Relaxed surfaces of TlGeCl2F (P21/m)

Miller indices refer to the conventional cell with roughly a = 5.4 Å, b = 7.7 Å, c = 7.9 Å, beta = 109.4°. A slab's termination, or an adsorbate's site, needn't be the most stable one. Unless it was free, the lattice is the bulk crystal's, which may come from another functional.

A (100) slab (12 Cl, 6 F, 6 Ge and 6 Tl atoms), relaxed in r2SCAN+rVV10:
30
Lattice="7.6818 0 0 0 7.7903 0 0 0 28.4037" pbc="T T F"
Ge 5.761 7.648 7.172
Cl 4.048 1.246 7.975
Cl 7.475 1.246 7.975
F 5.761 6.568 8.632
Tl 5.761 3.757 8.971
Tl 1.92 0.39 10.16
F 1.92 5.378 10.317
Cl 0.181 3.043 11.266
Cl 3.66 3.043 11.266
Ge 5.761 5.742 11.84
Ge 1.92 4.542 11.912
Cl 4.027 7.214 12.501
Cl 7.495 7.214 12.501
F 5.761 4.881 13.43
Tl 5.761 2.053 13.533
Tl 1.92 6.388 14.871
F 1.92 3.56 14.974
Cl 0.187 1.228 15.903
Cl 3.654 1.228 15.903
Ge 5.761 3.9 16.492
Ge 1.92 2.7 16.564
Cl 4.022 5.399 17.138
Cl 7.501 5.399 17.138
F 5.761 3.063 18.087
Tl 5.761 0.262 18.244
Tl 1.92 4.685 19.433
F 1.92 1.873 19.771
Cl 0.207 7.196 20.429
Cl 3.634 7.196 20.429
Ge 1.92 0.794 21.232
